Relaxed structures: Pnma Ni3B(011) on Fm-3m NdN(100)

2 cells of Ni3B(011) on 6 of NdN(100), with [100] along [001]; the film is strained by +0.1% and −1.6% in the plane and +1.0% along its normal. The learned potential PET-MAD placed the film on the substrate, for up to three pairs of terminations. DFT then relaxed up to 6 Å on each side of the interface, with the rest of the substrate held and the rest of the film rigid, and the same atoms of each slab alone.

The interface (32 B, 54 N, 54 Nd and 96 Ni atoms), relaxed in r2SCAN+rVV10:
236
Lattice="3.6376 3.6376 0 -10.913 10.913 0 0 0 50.4" pbc="T T F"
Nd 0.001 0.001 6.558
Nd -3.636 3.639 6.558
Nd 0.001 3.639 6.558
Nd -7.274 7.277 6.558
Nd -3.636 7.277 6.558
Nd -7.274 10.914 6.558
N -1.821 5.45 6.676
N 1.816 5.45 6.676
N -5.459 9.088 6.676
N -1.821 9.088 6.676
N -9.097 12.726 6.676
N -5.459 12.726 6.676
N -0.001 0.002 9.052
N -3.639 3.64 9.052
N -0.001 3.64 9.052
N -7.277 7.277 9.052
N -3.639 7.277 9.052
N -7.277 10.915 9.052
Nd -1.817 1.819 9.153
Nd 1.82 1.819 9.153
Nd -5.455 5.456 9.153
Nd -1.817 5.456 9.153
Nd -9.093 9.094 9.153
Nd -5.455 9.094 9.153
Nd 0 0 11.814
N -1.819 1.819 11.814
N 1.819 1.819 11.814
Nd -3.638 3.638 11.814
Nd 0 3.638 11.814
N -5.457 5.457 11.814
N -1.819 5.457 11.814
Nd -7.275 7.275 11.814
Nd -3.638 7.275 11.814
N -9.094 9.094 11.814
N -5.456 9.094 11.814
Nd -7.275 10.913 11.814
N 0 0 14.386
Nd -1.819 1.819 14.386
Nd 1.819 1.819 14.386
N -3.638 3.638 14.386
N 0 3.638 14.386
Nd -5.456 5.456 14.386
Nd -1.819 5.457 14.386
N -7.275 7.275 14.386
N -3.638 7.275 14.386
Nd -9.094 9.094 14.386
Nd -5.456 9.094 14.386
N -7.275 10.913 14.386
Nd 0 0 16.958
N -1.819 1.819 16.958
N 1.819 1.819 16.958
Nd -3.638 3.638 16.958
Nd 0 3.638 16.958
N -5.456 5.456 16.958
N -1.819 5.457 16.958
Nd -7.275 7.275 16.958
Nd -3.638 7.275 16.958
N -9.094 9.094 16.958
N -5.456 9.094 16.958
Nd -7.275 10.913 16.958
N 0 0 19.531
Nd -1.819 1.819 19.531
Nd 1.819 1.819 19.531
N -3.638 3.638 19.531
N 0 3.638 19.531
Nd -5.456 5.456 19.531
Nd -1.819 5.457 19.531
N -7.275 7.275 19.531
N -3.638 7.275 19.531
Nd -9.094 9.094 19.531
Nd -5.456 9.094 19.531
N -7.275 10.913 19.531
Nd 0 0 22.103
N -1.819 1.819 22.103
N 1.819 1.819 22.103
Nd -3.638 3.638 22.103
Nd 0 3.638 22.103
N -5.456 5.456 22.103
N -1.819 5.457 22.103
Nd -7.275 7.275 22.103
Nd -3.638 7.275 22.103
N -9.094 9.094 22.103
N -5.456 9.094 22.103
Nd -7.275 10.913 22.103
N -3.59 3.606 24.586
Nd -1.76 5.406 24.574
Nd -5.462 5.461 24.576
N -3.625 7.246 24.614
N 0.046 3.548 24.718
Nd 1.859 5.397 24.697
N -7.26 7.272 24.702
Nd -5.449 9.094 24.697
Nd -9.059 9.087 24.783
N -10.876 10.92 24.778
N -7.226 10.88 24.78
Nd -9.041 12.709 24.76
N -1.732 5.399 26.924
N -1.812 9.011 26.929
Nd -3.614 3.686 26.987
Nd -3.561 7.168 27.073
N 1.686 5.392 27.215
Nd 0.012 0.065 27.335
Nd 0.011 3.531 27.31
Nd -7.096 7.12 27.256
N -5.316 8.958 27.251
N -9.079 9.133 27.279
N -8.935 12.775 27.343
Nd -7.158 10.852 27.381
Ni -1.503 5.598 28.715
Ni 1.069 5.509 29.103
Ni -5.054 8.598 29.146
Ni -9.311 9.406 29.155
Ni -8.402 12.741 29.28
Ni -3.799 3.97 29.619
Ni -2.616 7.591 29.664
Ni -4.748 10.948 29.714
B -6.427 7.371 29.989
B -8.323 10.922 29.982
B -0.977 1.84 30.133
B -2.828 5.665 30.092
Ni -4.752 6.153 30.146
Ni -1.391 3.792 30.207
Ni -7.061 9.294 30.238
Ni -10.279 11.539 30.223
Ni 2 3.754 30.766
Ni -3.375 9.373 30.95
Ni -6.685 11.549 30.89
Ni -1.108 6.04 31.034
B -7.198 13.469 30.958
B 0.17 4.41 31.234
B -5.354 9.828 31.22
B -1.544 8.092 31.271
Ni 0.049 2.46 31.624
Ni -5.482 7.894 31.613
Ni -8.895 9.985 31.596
Ni -3.227 4.637 31.748
Ni 1.235 5.921 31.851
Ni -8.66 12.468 31.907
Ni -3.179 7.076 31.997
Ni -4.349 11.399 32.049
Ni 0.035 0.137 32.744
Ni -6.558 9.962 32.829
Ni -1.01 4.507 32.888
Ni -5.412 5.64 32.853
Ni 1.289 3.74 33.181
Ni -0.962 6.983 33.22
Ni -4.222 9.187 33.21
Ni -6.483 12.381 33.205
B 1.04 1.743 33.517
B -2.622 3.501 33.523
B -4.422 7.227 33.563
B -8.161 8.999 33.582
Ni -0.893 2.207 33.861
Ni -3.119 5.464 33.924
Ni -6.353 7.692 33.888
Ni -8.606 10.921 33.859
Ni 0.444 5.518 34.57
Ni -2.783 7.752 34.573
Ni -5.013 10.975 34.57
Ni -8.239 13.209 34.573
B 2.199 4.232 34.91
B -1.49 5.998 34.907
B -3.257 9.688 34.91
B -6.946 11.454 34.907
Ni 0.52 0.794 35.262
Ni -1.694 4.037 35.261
Ni -4.936 6.25 35.262
Ni -7.15 9.494 35.261
Ni 0.603 3.244 35.614
Ni -0.496 7.586 35.613
Ni -4.854 8.7 35.614
Ni -5.952 13.043 35.613
Ni -1.621 1.829 36.485
Ni -2.723 6.171 36.482
Ni -7.078 7.286 36.485
Ni -8.179 11.627 36.482
Ni 2.816 3.164 36.837
Ni -0.424 5.379 36.838
Ni -2.64 8.62 36.837
Ni -5.881 10.835 36.838
B -0.627 3.417 37.19
B -4.319 5.184 37.189
B -6.084 8.874 37.19
B -9.775 10.64 37.189
Ni 0.664 1.665 37.525
Ni -2.562 3.898 37.529
Ni -4.792 7.122 37.525
Ni -8.019 9.355 37.529
Ni 1.018 3.966 38.206
Ni -1.225 7.183 38.21
Ni -4.439 9.422 38.206
Ni -6.681 12.64 38.21
B 0.535 5.902 38.563
B -3.15 7.664 38.551
B -4.922 11.358 38.563
B -8.606 13.121 38.551
Ni -1.14 2.458 38.91
Ni -3.356 5.696 38.88
Ni -6.596 7.914 38.91
Ni -8.813 11.153 38.88
Ni -1.062 4.91 39.221
Ni -6.518 10.366 39.221
Ni 3.296 3.796 39.264
Ni -2.16 9.252 39.264
Ni 1.072 2.392 40.103
Ni -3.313 3.505 40.133
Ni -4.384 7.849 40.103
Ni -8.769 8.961 40.133
Ni 1.13 4.83 40.455
Ni -2.121 6.994 40.488
Ni -4.326 10.286 40.455
Ni -7.578 12.45 40.488
B -2.244 5.057 40.835
B -7.7 10.513 40.835
B -0.538 1.394 40.862
B -5.994 6.85 40.862
Ni -0.96 3.411 41.122
Ni -6.417 8.867 41.122
Ni -4.168 5.643 41.152
Ni -9.625 11.099 41.152
Ni 2.656 3.346 41.864
Ni -2.8 8.802 41.864
Ni -0.684 5.704 41.999
B -1.072 7.632 41.988
Ni -6.141 11.16 41.999
B -6.529 13.088 41.988
B 0.708 3.883 42.178
B -4.748 9.34 42.178
Ni 0.48 1.944 42.479
Ni -2.828 4.089 42.492
Ni -4.977 7.4 42.479
Ni -8.284 9.545 42.492
Ni 1.715 5.484 42.699
Ni -3.742 10.94 42.699
Ni -0.652 3.808 43.522
Ni -6.108 9.265 43.522

The strained slab of Pnma Ni3B(011) alone (32 B and 96 Ni atoms), relaxed in r2SCAN+rVV10:
128
Lattice="3.6376 3.6376 0 -10.913 10.913 0 0 0 28" pbc="T T F"
Ni -0.995 5.226 6.516
Ni -6.451 10.682 6.516
Ni -3.378 3.544 7.349
Ni -8.835 9 7.349
Ni 1.169 4.948 7.55
Ni -2.142 7.087 7.559
Ni -4.288 10.404 7.55
Ni -7.599 12.543 7.559
B -2.353 5.141 7.858
B -7.81 10.597 7.858
B -0.584 1.412 8.041
B -6.04 6.868 8.04
Ni -0.952 3.343 8.051
Ni -6.408 8.799 8.051
Ni -4.294 5.686 8.177
Ni -9.75 11.142 8.177
Ni 2.534 3.399 8.89
Ni -0.686 5.634 8.923
Ni -2.922 8.856 8.891
Ni -6.143 11.09 8.924
B 0.607 3.982 9.209
B -1.105 7.633 9.16
B -4.849 9.438 9.209
B -6.562 13.089 9.16
Ni 0.487 2.034 9.538
Ni -4.969 7.49 9.538
Ni -2.777 4.198 9.585
Ni -8.233 9.654 9.586
Ni 1.671 5.54 9.913
Ni -2.716 6.633 9.948
Ni -3.786 10.996 9.913
Ni -8.172 12.09 9.948
Ni -0.571 4.117 10.824
Ni -4.926 5.226 10.776
Ni -6.028 9.574 10.824
Ni -10.383 10.683 10.775
Ni -0.491 6.572 11.15
Ni -5.947 12.028 11.15
Ni 1.723 3.327 11.16
Ni -3.734 8.783 11.16
B -2.17 3.128 11.502
B -3.939 6.821 11.51
B -7.627 8.584 11.502
B -9.395 12.277 11.51
Ni -0.411 1.83 11.823
Ni -2.648 5.062 11.843
Ni -5.867 7.287 11.823
Ni -8.105 10.518 11.843
Ni 0.93 5.125 12.522
Ni -2.297 7.359 12.525
Ni -4.527 10.581 12.522
Ni -7.753 12.815 12.525
B 2.685 3.838 12.862
B -1.004 5.604 12.859
B -2.771 9.294 12.862
B -6.46 11.061 12.859
Ni -1.208 3.643 13.213
Ni -4.45 5.857 13.214
Ni -6.664 9.1 13.213
Ni -9.907 11.313 13.214
Ni 1.089 2.85 13.566
Ni -0.01 7.193 13.565
Ni -4.368 8.307 13.566
Ni -5.467 12.649 13.565
Ni -1.136 1.436 14.437
Ni -2.237 5.777 14.434
Ni -6.592 6.892 14.437
Ni -7.693 11.233 14.434
Ni 0.062 4.985 14.79
Ni -2.155 8.227 14.789
Ni -5.395 10.441 14.79
Ni -7.611 13.683 14.789
B -0.142 3.024 15.142
B -3.833 4.79 15.141
B -5.598 8.48 15.142
B -9.29 10.247 15.141
Ni 1.15 1.271 15.477
Ni -2.076 3.505 15.481
Ni -4.306 6.728 15.477
Ni -7.533 8.961 15.481
Ni 1.503 3.572 16.159
Ni -0.739 6.789 16.162
Ni -3.953 9.029 16.159
Ni -6.195 12.246 16.162
B 1.02 5.508 16.515
B -2.664 7.271 16.503
B -4.436 10.964 16.515
B -8.12 12.727 16.503
Ni -2.871 5.303 16.832
Ni -8.327 10.759 16.832
Ni -0.654 2.064 16.862
Ni -6.111 7.52 16.862
Ni -0.576 4.516 17.173
Ni -1.674 8.859 17.216
Ni -6.032 9.973 17.173
Ni -7.131 14.315 17.216
Ni 1.558 1.998 18.055
Ni -2.827 3.111 18.085
Ni -3.898 7.455 18.055
Ni -8.283 8.568 18.085
Ni 1.616 4.436 18.407
Ni -1.635 6.6 18.44
Ni -3.841 9.892 18.407
Ni -7.092 12.056 18.44
B -0.052 1 18.814
B -1.758 4.663 18.787
B -5.508 6.457 18.814
B -7.214 10.119 18.787
Ni -0.474 3.017 19.074
Ni -3.682 5.249 19.105
Ni -5.931 8.473 19.074
Ni -9.139 10.705 19.105
Ni -2.315 8.409 19.816
Ni -7.771 13.865 19.816
B -0.586 7.238 19.941
B -6.043 12.694 19.941
Ni -0.198 5.31 19.951
Ni -5.655 10.766 19.951
B 1.194 3.489 20.13
B -4.262 8.946 20.13
Ni 0.966 1.55 20.431
Ni -2.342 3.695 20.445
Ni -4.491 7.007 20.431
Ni -7.799 9.152 20.445
Ni -1.437 1.452 20.651
Ni -6.894 6.909 20.651
Ni -0.166 3.415 21.474
Ni -5.622 8.871 21.474
